Relaxed structures from a DFT study of interstitial O near the interface of amorphous Al2O3 on amorphous InGa3Zn2O8

They can include metastable forms and reference structures, such as a clean host or a free molecule. Learned potentials proposed many of the starting structures, and made any amorphous part.

A periodic cell (Al52Ga30In10O159Zn20, charge -2), relaxed in r2SCAN:
271
Lattice="11 0 0 0 11 0 0 0 25.3497" pbc="T T T"
Ga 8.371 3.915 0.219
O 7.854 9.403 0.215
O 0.28 9.907 0.262
In 2.507 3.902 0.458
Zn 3.609 0.685 0.719
O 5.575 7.197 0.656
Zn 7.535 0.366 0.764
Ga 9.571 9.113 0.922
Ga 5.54 5.247 0.962
Ga 3.458 7.353 0.999
O 3.681 5.473 1.148
O 8.94 5.484 1.125
O 5.783 3.193 1.235
O 1.518 7.737 1.19
In 10.979 6.206 1.273
O 9.029 2.831 1.564
O 0.354 0.971 1.737
O 3.001 2.293 1.71
Zn 10.958 2.852 1.675
O 3.306 10.066 1.705
Zn 1.442 9.723 1.885
O 8.959 10.576 2.135
O 6.235 0.37 2.226
O 0.792 4.452 2.282
O 9.83 7.819 2.304
Ga 6.004 2.124 2.707
Zn 8.243 6.392 2.731
O 6.018 5.554 2.766
O 3.941 7.797 2.779
O 7.242 8.013 3.092
Ga 10.271 0.401 3.152
Zn 8.767 3.673 3.254
Ga 5.618 7.299 3.424
Ga 3.856 9.821 3.44
Ga 2.879 2.019 3.514
In 7.265 10.029 3.508
O 0.35 9.836 3.564
Zn 4.733 4.587 3.837
O 0.873 6.708 3.799
O 7.372 2.475 3.86
Ga 10.659 8.078 3.946
O 4.657 2.557 3.97
O 2.875 0.31 4.093
Ga 1.215 4.783 4.05
O 10.008 1.862 4.273
O 8.761 5.263 4.255
Zn 2.737 7.097 4.279
O 5.406 9.655 4.405
O 1.71 2.921 4.56
O 3.037 5.197 4.551
O 8.66 10.688 4.946
O 2.928 8.857 5
Zn 1.573 10.288 5.053
Ga 8.259 1.536 5.195
O 5.144 7.149 5.219
O 5.898 4.381 5.416
O 10.08 8.104 5.653
O 0.459 4.709 5.782
O 6.544 1.079 5.95
Ga 5.453 2.617 5.863
Zn 10.685 2.866 5.911
Ga 4.554 8.754 6.008
In 7.843 4.956 6.157
O 8.725 2.865 6.472
In 2.37 3.897 6.5
Zn 4.894 5.772 6.523
Zn 10.802 6.396 6.609
O 3.779 2.225 6.739
In 9.1 9.608 6.752
O 0.959 10.491 6.793
O 4.477 10.36 7.006
O 7.091 9.146 7.229
Zn 2.3 0.843 7.266
Ga 6.275 10.786 7.255
O 1.004 2.42 7.384
O 9.242 5.726 7.433
O 1.383 7.183 7.394
O 6.034 3.154 7.674
O 3.523 5.098 7.657
O 6.468 5.882 7.695
O 4.307 7.968 7.797
Ga 1.002 8.905 7.78
O 8.936 0.323 8.067
O 10.228 8.925 8.44
Ga 4.67 1.993 8.494
In 7.924 2.274 8.492
Zn 2.91 6.707 8.613
O 6.186 0.87 8.766
In 6.244 7.706 8.82
Ga 3.968 9.732 8.783
O 3.346 0.716 8.959
Ga 5.807 4.622 9.044
O 2.18 9.35 9.076
Ga 0.469 2.605 9.161
Zn 9.022 5.117 9.228
O 9.76 3.154 9.4
O 7.444 4.043 9.709
Ga 9.626 0.002 9.788
O 4.636 3.247 9.837
O 1.702 3.875 9.772
O 5.495 9.474 9.819
O 0.275 0.886 9.916
O 5.03 6.142 9.921
Ga 9.644 7.922 9.874
O 7.939 7.289 9.963
Zn 1.954 0.021 10.246
O 10.369 6.282 10.202
Zn 6.315 0.101 10.615
O 8.215 1.005 10.593
O 2.417 6.896 10.674
Ga 3.142 3.309 10.832
O 9.825 9.487 10.961
In 0.949 5.375 11.129
O 3.011 9.887 11.4
In 9.1 2.705 11.516
O 2.486 1.77 11.587
Ga 4.341 6.395 11.632
Zn 7.766 6.288 11.676
O 0.014 3.539 11.917
Ga 2.26 8.351 11.907
O 3.44 4.7 12.048
O 5.347 1.009 12.07
O 8.381 4.569 12.262
O 6.022 6.928 12.348
Zn 3.636 0.279 12.546
O 10.244 1.188 12.826
Ga 1.035 1.598 12.765
Ga 9.842 9.092 12.79
O 8.486 7.835 12.947
O 0.647 8.326 12.948
O 3.503 7.487 13.008
O 0.655 5.64 13.242
Ga 6.189 1.913 13.377
O 1.903 0.118 13.533
Ga 6.713 8.24 13.478
O 5.994 3.73 13.626
Al 0.028 4.065 13.62
O 8.017 2.179 13.656
Zn 4.121 4.204 13.742
O 6.591 10.033 13.764
Al 7.856 4.101 13.864
O 1.253 2.884 14.072
Al 0.739 7.054 14.22
O 9.729 10.047 14.365
Ga 9.447 0.994 14.548
O 9.588 4.071 14.637
O 7.513 5.608 14.823
Al 3.752 7.519 14.815
O 4.223 5.727 15.043
O 5.533 1.391 15.101
O 5.799 7.63 15.081
O 3.36 9.324 15.098
Al 1.998 10.506 15.146
O 2.098 6.799 15.267
O 10.361 7.295 15.265
Al 6.497 10.868 15.28
O 3.313 3.447 15.488
Al 5.896 5.814 15.634
Al 8.819 6.498 15.711
Al 1.469 2.529 15.832
Al 9.975 9.014 15.831
O 8.098 0.379 15.893
O 10.566 1.915 15.914
Al 2.58 5.144 15.89
O 2.323 0.979 16.053
O 8.326 8.227 16.095
O 0.67 9.688 16.058
Al 4.817 2.715 16.154
O 0.899 4.295 16.182
Al 9.904 3.595 16.407
O 5.861 4.138 16.479
O 5.771 9.835 16.493
Al 6.635 8.244 16.716
Al 4.1 9.397 16.722
O 8.171 2.89 16.945
O 9.058 5.212 16.945
O 4.123 7.686 17.012
O 6.735 6.401 17.185
Al 7.389 4.436 17.356
Al 8.07 1.224 17.46
O 2.737 5.337 17.633
O 4.398 1.962 17.657
O 2.947 10.216 17.656
O 1.636 2.543 17.828
Al 1.181 9.635 17.796
Al 2.764 1.044 17.927
O 10.386 3.479 18.236
Al 1.266 4.371 18.218
Al 2.974 7.01 18.16
O 1.504 7.97 18.236
O 10.309 9.129 18.205
O 6.637 0.637 18.322
O 6.942 8.576 18.447
O 9.452 0.832 18.5
O 0.981 0.223 18.621
Al 0.021 1.827 18.568
O 0.208 5.762 18.584
Al 7.34 6.869 18.922
Al 9.561 5.079 18.964
Al 10.845 7.462 18.971
O 7.598 4.792 19.082
O 9.08 6.884 19.111
Al 5.236 1.576 19.206
Al 6.479 10.091 19.378
Al 9.557 10.271 19.377
O 3.506 0.951 19.674
O 4.831 9.373 19.667
O 3.563 6.839 19.797
O 1.958 4.28 20.036
O 6.059 2.93 20.129
O 6.058 6.466 20.086
O 8.052 10.089 20.241
O 0.554 1.911 20.291
Al 1.073 0.169 20.508
Al 6.241 4.722 20.514
O 5.824 0.486 20.622
O 2.193 9.761 20.601
O 9.877 4.716 20.688
O 0.286 7.51 20.692
Al 5.005 7.849 20.657
Al 3.873 10.486 20.686
Al 3.027 5.504 20.795
O 10.52 10.362 20.819
Al 1.408 3.076 21.226
O 4.455 4.607 21.369
Al 6.656 1.842 21.487
Al 0.147 5.838 21.546
Al 1.828 8.164 21.544
O 6.354 8.582 21.634
O 1.911 6.266 21.929
O 3.687 8.246 21.897
Al 7.701 9.584 21.906
O 8.335 2.357 21.979
O 7.274 4.894 22.03
Al 8.957 4.226 22.147
O 2.775 2.472 22.249
O 1.114 0.403 22.308
O 0.528 4.018 22.398
O 4.016 10.964 22.487
Al 10.719 10.189 22.621
Al 4.215 3.42 22.669
O 9.186 9.068 22.739
O 9.871 6.049 22.775
O 7.194 0.113 22.863
O 5.705 2.478 22.852
O 0.906 8.831 23.045
Al 2.584 0.854 23.062
Al 6.649 5.78 23.445
O 5.074 6.391 23.375
Al 8.523 1.374 23.476
Al 4.295 7.916 23.491
Al 5.466 10.827 23.541
Al 9.325 7.481 23.562
O 10.028 0.496 23.885
O 9.334 3.772 23.932
O 7.65 7.123 24.049
Al 0.102 3.992 24.073
O 5.455 9.163 24.144
O 4.095 3.5 24.433
O 2.959 8.013 24.632
O 2.179 0.568 24.718
Al 5.753 2.619 24.797
O 6.686 4.584 24.824
Al 1.132 8.386 24.789
O 5.173 0.883 24.918
O 7.577 1.934 24.876
O 0.967 5.191 25.008
O 10.339 7.715 24.996
O 0.59 2.608 25.062
Al 6.651 8.222 25.067
Al 0.458 0.762 25.225

A periodic cell (Al52Ga30In10O159Zn20), relaxed in r2SCAN:
271
Lattice="11 0 0 0 11 0 0 0 25.3497" pbc="T T T"
Ga 8.368 3.879 0.248
O 7.898 9.367 0.229
O 0.298 9.899 0.296
In 2.524 3.909 0.433
Zn 7.601 0.313 0.697
Zn 3.621 0.656 0.662
O 5.681 7.199 0.816
Ga 9.608 9.072 0.939
Ga 5.566 5.225 0.954
Ga 3.409 7.34 1.022
O 3.711 5.477 1.143
O 5.828 3.16 1.216
O 8.958 5.433 1.193
In 10.97 6.179 1.175
O 1.504 7.718 1.19
O 3.026 2.279 1.643
O 8.987 2.798 1.637
Zn 10.931 2.858 1.69
O 3.317 10.096 1.728
O 0.387 0.98 1.774
Zn 1.468 9.718 1.917
O 6.324 0.306 2.154
O 0.846 4.47 2.23
O 9.032 10.526 2.155
O 9.901 7.763 2.324
Ga 6.077 2.038 2.615
O 6.071 5.465 2.784
Zn 8.337 6.348 2.834
O 3.938 7.818 2.775
O 7.317 7.963 3.142
Ga 10.336 0.349 3.179
Ga 5.654 7.265 3.216
Zn 8.69 3.593 3.33
Ga 2.871 1.957 3.415
Ga 3.871 9.836 3.46
In 7.344 9.988 3.473
O 0.433 9.826 3.644
O 4.692 2.465 3.861
Zn 4.89 4.505 3.916
Ga 1.391 4.823 3.944
O 1.062 6.753 3.903
Ga 10.779 8.068 3.926
O 7.299 2.339 3.986
O 2.859 0.309 4.118
O 10.007 1.828 4.284
O 8.736 5.155 4.384
Zn 2.913 7.137 4.435
O 5.471 9.806 4.37
O 1.786 2.92 4.487
O 3.191 5.165 4.6
O 8.715 10.623 4.969
O 5.184 7.21 5.076
O 3.052 8.939 5.074
Zn 1.681 10.335 5.243
Ga 8.345 1.455 5.293
Ga 5.525 2.331 5.578
O 5.933 4.158 5.634
O 0.597 4.704 5.629
O 10.027 7.894 5.584
Zn 10.787 2.929 5.709
Ga 4.79 8.878 5.958
O 6.732 1.119 6.254
In 7.845 4.856 6.274
Zn 0.066 6.403 6.344
In 2.539 3.841 6.391
Zn 4.919 5.879 6.367
O 8.828 2.831 6.562
O 4.031 2.353 6.679
In 9.111 9.438 6.705
O 0.571 10.307 6.776
O 4.654 10.456 7.005
O 7.062 9.02 7.127
O 1.569 7.172 7.275
O 0.912 2.64 7.398
O 3.702 5.088 7.643
O 6.426 5.914 7.616
Ga 6.437 10.728 7.585
O 4.339 8.013 7.711
Ga 0.92 8.76 7.83
Zn 1.133 0.781 7.944
O 10.512 5.259 7.904
O 9.075 5.532 7.9
O 8.592 0.072 8.149
Ga 4.319 1.793 8.405
O 10.137 8.639 8.427
In 7.961 2.184 8.537
Ga 3.873 9.757 8.603
Zn 2.96 6.754 8.65
O 3.005 0.606 8.798
O 6.036 1.177 8.773
Ga 0.113 3.665 8.753
In 6.2 7.734 8.769
Ga 5.322 4.734 8.886
O 2.153 9.221 9.059
O 6.957 3.895 9.201
O 5.567 9.704 9.541
O 4.289 3.232 9.552
O 9.566 3.184 9.583
O 0.16 0.561 9.662
O 1.543 4.205 9.779
Zn 8.466 5.047 9.769
O 4.814 6.251 9.878
Ga 9.498 7.803 9.932
Ga 9.482 10.874 9.851
O 7.77 7.163 9.989
Zn 1.841 10.913 10.337
Zn 6.229 0.261 10.605
O 8.156 1.011 10.597
O 10.058 6.221 10.595
Ga 2.915 3.348 10.742
O 2.309 6.934 10.764
O 9.628 9.378 11.002
In 0.812 5.48 11.316
O 2.352 1.742 11.434
O 3.044 9.855 11.378
In 9.203 2.574 11.673
Ga 4.202 6.422 11.661
Zn 7.696 6.377 11.879
O 3.435 4.649 11.997
Ga 2.201 8.39 11.983
O 5.266 1.097 12.057
O 10.995 3.572 12.107
O 8.159 4.487 12.068
O 5.895 7.016 12.321
Zn 3.613 0.286 12.527
Ga 1.019 1.576 12.738
O 10.256 1.041 12.805
Ga 9.768 9.072 12.861
O 8.376 7.849 13.049
O 0.578 8.338 12.996
O 3.415 7.492 13.073
Ga 6.161 1.909 13.396
O 0.728 5.657 13.395
O 1.917 0.084 13.49
Ga 6.586 8.303 13.504
O 8.011 2.149 13.597
O 5.965 3.722 13.653
Zn 4.077 4.175 13.722
Al 7.818 4.108 13.788
O 6.501 10.097 13.757
Al 0.157 4.073 13.876
O 1.358 2.773 14.043
Al 0.728 7.111 14.323
O 9.679 10.027 14.436
Ga 9.431 0.949 14.572
O 9.516 4.051 14.575
O 7.478 5.629 14.753
Al 3.726 7.529 14.873
O 4.178 5.72 15.019
O 5.507 1.405 15.112
O 5.743 7.635 15.089
O 3.368 9.343 15.116
Al 2.003 10.506 15.124
O 10.323 7.315 15.327
Al 6.456 10.883 15.306
O 2.081 6.862 15.373
O 3.292 3.452 15.507
Al 5.864 5.8 15.6
Al 8.757 6.525 15.698
Al 1.503 2.519 15.813
O 8.056 0.401 15.898
O 10.54 1.921 15.872
O 0.822 4.301 15.874
Al 2.531 5.151 15.861
Al 9.947 9.022 15.953
O 0.685 9.686 16.032
O 2.324 0.964 16.054
O 8.27 8.241 16.102
Al 4.798 2.73 16.162
Al 9.84 3.594 16.367
O 5.84 4.148 16.47
O 5.755 9.835 16.513
Al 6.597 8.237 16.73
Al 4.088 9.401 16.747
O 9.025 5.215 16.909
O 8.144 2.9 16.953
O 4.1 7.682 17.021
O 6.716 6.393 17.159
Al 7.36 4.451 17.35
Al 8.035 1.238 17.465
O 2.646 5.312 17.61
O 4.38 1.977 17.666
O 2.95 10.224 17.687
O 1.617 2.59 17.768
Al 1.194 9.651 17.763
Al 2.757 1.054 17.919
Al 2.923 6.994 18.14
O 10.257 9.148 18.102
O 10.394 3.5 18.188
O 1.469 7.987 18.232
O 6.61 0.645 18.327
Al 1.269 4.356 18.347
O 9.433 0.845 18.481
Al 10.997 1.832 18.53
O 6.908 8.563 18.459
O 0.969 0.238 18.58
O 0.204 5.758 18.593
Al 9.541 5.088 18.942
Al 7.324 6.861 18.917
Al 10.828 7.467 18.95
O 7.588 4.812 19.073
O 9.072 6.897 19.075
Al 5.218 1.594 19.213
Al 9.537 10.276 19.344
Al 6.461 10.095 19.372
O 3.475 0.977 19.681
O 4.814 9.382 19.67
O 3.534 6.821 19.771
O 6.049 2.945 20.133
O 1.973 4.257 20.07
O 6.044 6.468 20.09
O 0.556 1.922 20.243
O 8.041 10.088 20.224
Al 1.076 0.173 20.471
Al 6.238 4.731 20.527
O 5.802 0.497 20.624
Al 4.99 7.854 20.641
O 2.199 9.763 20.601
O 9.861 4.729 20.665
O 0.267 7.529 20.674
Al 3.87 10.51 20.676
Al 3.024 5.513 20.818
O 10.526 10.351 20.772
Al 1.396 3.042 21.247
O 4.457 4.637 21.408
Al 6.66 1.85 21.481
Al 0.117 5.854 21.517
Al 1.819 8.164 21.532
O 6.329 8.589 21.645
O 1.87 6.256 21.921
O 3.679 8.179 21.902
Al 7.697 9.574 21.89
O 8.345 2.357 21.977
O 7.277 4.897 22.036
Al 8.973 4.232 22.152
O 1.102 0.43 22.269
O 2.777 2.471 22.266
O 0.465 3.968 22.385
O 4.011 10.935 22.489
Al 10.721 10.193 22.588
Al 4.221 3.418 22.678
O 9.192 9.066 22.711
O 5.717 2.484 22.849
O 9.86 6.048 22.759
O 7.201 0.1 22.856
Al 2.577 0.836 23.046
O 0.916 8.85 23.04
Al 8.535 1.355 23.456
Al 6.668 5.77 23.462
O 5.093 6.392 23.519
Al 9.326 7.487 23.543
Al 4.303 7.915 23.502
Al 5.475 10.794 23.528
O 10.038 0.476 23.881
O 9.325 3.79 23.96
Al 0.094 3.957 24.067
O 7.669 7.114 24.06
O 5.47 9.142 24.178
O 4.119 3.497 24.44
O 2.163 0.55 24.698
O 2.972 8.033 24.655
Al 5.772 2.596 24.775
O 6.71 4.575 24.84
Al 1.146 8.409 24.783
O 5.189 0.868 24.892
O 7.608 1.918 24.87
O 0.993 5.171 24.952
O 10.352 7.71 24.979
O 0.557 2.593 25.092
Al 6.671 8.195 25.095
Al 0.459 0.75 25.241

A periodic cell (Al52Ga30In10O159Zn20), relaxed in r2SCAN:
271
Lattice="11 0 0 0 11 0 0 0 25.3497" pbc="T T T"
O 7.867 9.393 0.233
Ga 8.365 3.924 0.252
O 0.286 9.931 0.276
In 2.52 3.931 0.416
Zn 7.55 0.344 0.71
Zn 3.608 0.72 0.688
O 5.653 7.204 0.792
Ga 9.591 9.117 0.917
Ga 5.546 5.243 0.977
Ga 3.412 7.359 1.02
O 5.781 3.199 1.216
O 3.686 5.493 1.153
O 8.933 5.486 1.196
In 10.963 6.213 1.221
O 1.501 7.754 1.204
O 8.982 2.855 1.642
O 2.968 2.329 1.675
Zn 10.931 2.907 1.69
O 3.321 10.128 1.718
O 0.353 1.022 1.761
Zn 1.465 9.783 1.876
O 8.997 10.577 2.136
O 6.28 0.377 2.184
O 0.759 4.516 2.335
O 9.871 7.819 2.307
Ga 6.04 2.118 2.64
O 6.009 5.496 2.819
Zn 8.32 6.404 2.831
O 3.928 7.839 2.78
O 7.281 7.998 3.141
Ga 10.283 0.427 3.167
Zn 8.701 3.678 3.331
Ga 5.629 7.292 3.282
Ga 3.874 9.885 3.446
Ga 2.81 2.059 3.459
In 7.308 10.025 3.451
O 0.415 9.9 3.577
O 4.636 2.559 3.873
O 0.986 6.775 3.922
Ga 10.769 8.147 3.883
O 7.272 2.469 3.968
Zn 4.782 4.596 3.958
O 2.892 0.385 4.104
Ga 1.268 4.859 4.076
O 9.977 1.897 4.303
O 8.693 5.239 4.405
Zn 2.844 7.176 4.382
O 5.451 9.804 4.377
O 1.728 2.989 4.581
O 3.097 5.232 4.705
O 8.652 10.701 4.933
O 3.02 8.965 5.047
O 5.163 7.228 5.129
Zn 1.658 10.377 5.116
Ga 8.275 1.529 5.254
O 10.043 8.068 5.529
Ga 5.418 2.418 5.596
O 5.834 4.232 5.676
O 0.479 4.76 5.819
Zn 10.676 2.957 5.865
Ga 4.738 8.896 5.97
O 6.626 1.166 6.16
In 7.74 4.929 6.274
Zn 4.781 5.934 6.44
Zn 10.829 6.465 6.441
In 2.417 3.914 6.544
O 8.732 2.882 6.552
In 9.016 9.479 6.65
O 3.96 2.42 6.746
O 0.628 10.379 6.674
O 4.586 10.477 7.009
O 6.979 9.087 7.103
O 0.913 2.531 7.437
O 1.358 7.159 7.42
Ga 6.387 10.812 7.483
Zn 1.544 0.693 7.693
O 9.214 5.423 7.734
O 6.337 5.973 7.651
O 3.618 5.138 7.759
O 9.361 6.905 7.814
O 4.26 8.03 7.758
Ga 0.874 8.849 7.755
O 8.577 0.17 8.026
Ga 4.396 1.903 8.457
In 7.985 2.185 8.53
O 10.142 9.122 8.503
Ga 3.881 9.779 8.639
Zn 2.847 6.773 8.715
O 6.069 1.192 8.756
In 6.179 7.796 8.792
O 3.099 0.715 8.874
Ga 5.382 4.818 8.95
O 2.089 9.43 8.951
O 7.042 3.95 9.146
Ga 0.331 2.702 9.228
O 0.203 0.814 9.612
O 9.605 3.139 9.586
O 4.417 3.298 9.643
Zn 8.652 4.955 9.633
O 5.517 9.715 9.592
Ga 9.481 7.767 9.672
Ga 9.568 10.777 9.686
O 1.558 3.937 9.833
O 4.838 6.3 9.967
O 7.728 7.378 10.058
Zn 1.861 10.976 10.323
O 8.226 0.911 10.54
O 9.962 6.184 10.5
Zn 6.311 0.214 10.596
O 2.045 6.905 10.605
Ga 3.03 3.331 10.834
O 9.78 9.36 10.947
In 0.706 5.375 11.205
O 2.978 9.79 11.327
O 2.409 1.71 11.472
In 9.158 2.483 11.703
Ga 4.456 6.34 11.778
Zn 7.904 6.36 11.794
Ga 2.181 8.268 11.876
O 3.53 4.651 12.043
O 5.301 1.017 12.056
O 10.974 3.495 12.07
O 8.194 4.424 12.082
O 6.088 6.871 12.441
Zn 3.66 0.151 12.507
O 10.301 1.002 12.821
Ga 1.068 1.515 12.78
Ga 9.848 9.072 12.784
O 3.491 7.454 12.958
O 0.635 8.312 12.993
O 8.507 7.803 13.057
O 0.666 5.621 13.303
Ga 6.176 1.846 13.404
O 1.973 0.04 13.502
O 8.027 2.075 13.602
Ga 6.739 8.234 13.552
O 5.992 3.659 13.659
Al 0.15 4.035 13.835
Zn 4.108 4.111 13.768
Al 7.827 4.083 13.791
O 6.562 10.031 13.775
O 1.382 2.769 14.032
Al 0.721 7.052 14.27
O 9.711 9.989 14.4
Ga 9.46 0.898 14.581
O 9.528 4.003 14.575
O 7.503 5.589 14.779
Al 3.756 7.495 14.796
O 4.215 5.696 15.002
O 5.532 1.356 15.125
O 5.776 7.609 15.097
O 3.393 9.29 15.094
Al 2.03 10.463 15.137
O 2.112 6.813 15.271
O 10.36 7.266 15.335
Al 6.492 10.835 15.315
O 3.319 3.424 15.516
Al 5.888 5.783 15.617
Al 8.79 6.486 15.705
Al 1.515 2.501 15.811
O 8.091 0.353 15.913
O 10.568 1.893 15.871
O 0.843 4.285 15.862
Al 2.549 5.131 15.851
Al 9.973 8.983 15.899
O 2.335 0.942 16.046
O 0.693 9.662 16.038
O 8.296 8.208 16.089
Al 4.826 2.694 16.17
Al 9.858 3.563 16.366
O 5.856 4.123 16.48
O 5.77 9.802 16.521
Al 6.622 8.21 16.738
Al 4.104 9.349 16.735
O 9.047 5.182 16.919
O 8.16 2.868 16.951
O 4.122 7.64 17.03
O 6.74 6.37 17.173
Al 7.38 4.421 17.356
Al 8.056 1.207 17.473
O 2.655 5.3 17.6
O 4.394 1.946 17.668
O 2.958 10.19 17.656
O 1.636 2.572 17.764
Al 1.195 9.625 17.772
Al 2.768 1.022 17.914
Al 2.945 6.972 18.148
O 10.287 9.126 18.142
O 10.411 3.477 18.189
O 1.487 7.957 18.226
O 6.626 0.624 18.333
Al 1.284 4.339 18.344
O 9.454 0.823 18.489
Al 0.017 1.812 18.532
O 6.937 8.545 18.463
O 0.995 0.224 18.582
O 0.217 5.736 18.602
Al 9.557 5.064 18.949
Al 7.341 6.841 18.924
Al 10.842 7.449 18.954
O 7.601 4.783 19.081
O 9.086 6.87 19.079
Al 5.226 1.569 19.217
Al 6.473 10.074 19.375
Al 9.55 10.256 19.359
O 3.486 0.946 19.677
O 4.826 9.363 19.67
O 3.549 6.806 19.781
O 6.048 2.927 20.138
O 1.983 4.249 20.071
O 6.056 6.453 20.09
O 0.569 1.913 20.247
O 8.049 10.081 20.235
Al 1.089 0.167 20.478
Al 6.24 4.715 20.527
O 5.808 0.478 20.631
Al 5.001 7.839 20.647
O 2.202 9.753 20.602
O 9.869 4.713 20.679
O 0.275 7.517 20.679
Al 3.88 10.486 20.686
Al 3.029 5.505 20.826
O 10.535 10.352 20.785
Al 1.398 3.041 21.252
O 4.463 4.628 21.404
Al 6.658 1.834 21.489
Al 0.126 5.846 21.528
Al 1.82 8.161 21.537
O 6.34 8.576 21.649
O 1.883 6.256 21.931
O 3.684 8.193 21.898
Al 7.694 9.577 21.902
O 8.339 2.361 21.985
O 7.272 4.898 22.041
Al 8.958 4.227 22.153
O 1.109 0.425 22.279
O 2.782 2.465 22.26
O 0.493 3.985 22.399
O 4.011 10.937 22.499
Al 10.722 10.2 22.596
Al 4.221 3.413 22.671
O 9.191 9.078 22.727
O 9.871 6.053 22.77
O 7.194 0.11 22.865
O 5.714 2.48 22.854
O 0.913 8.849 23.042
Al 2.58 0.841 23.054
Al 8.525 1.369 23.47
Al 6.66 5.781 23.462
O 5.085 6.402 23.495
Al 9.328 7.493 23.549
Al 4.296 7.924 23.501
Al 5.468 10.811 23.546
O 10.035 0.502 23.881
O 9.318 3.807 23.961
Al 0.084 3.999 24.073
O 7.665 7.124 24.061
O 5.461 9.154 24.177
O 4.109 3.508 24.432
O 2.16 0.591 24.712
O 2.962 8.038 24.653
Al 5.769 2.622 24.778
O 6.699 4.59 24.843
Al 1.136 8.417 24.787
O 5.183 0.888 24.911
O 7.596 1.938 24.879
O 0.972 5.199 24.994
O 10.346 7.73 24.986
O 0.556 2.633 25.09
Al 6.66 8.203 25.092
Al 0.445 0.79 25.232
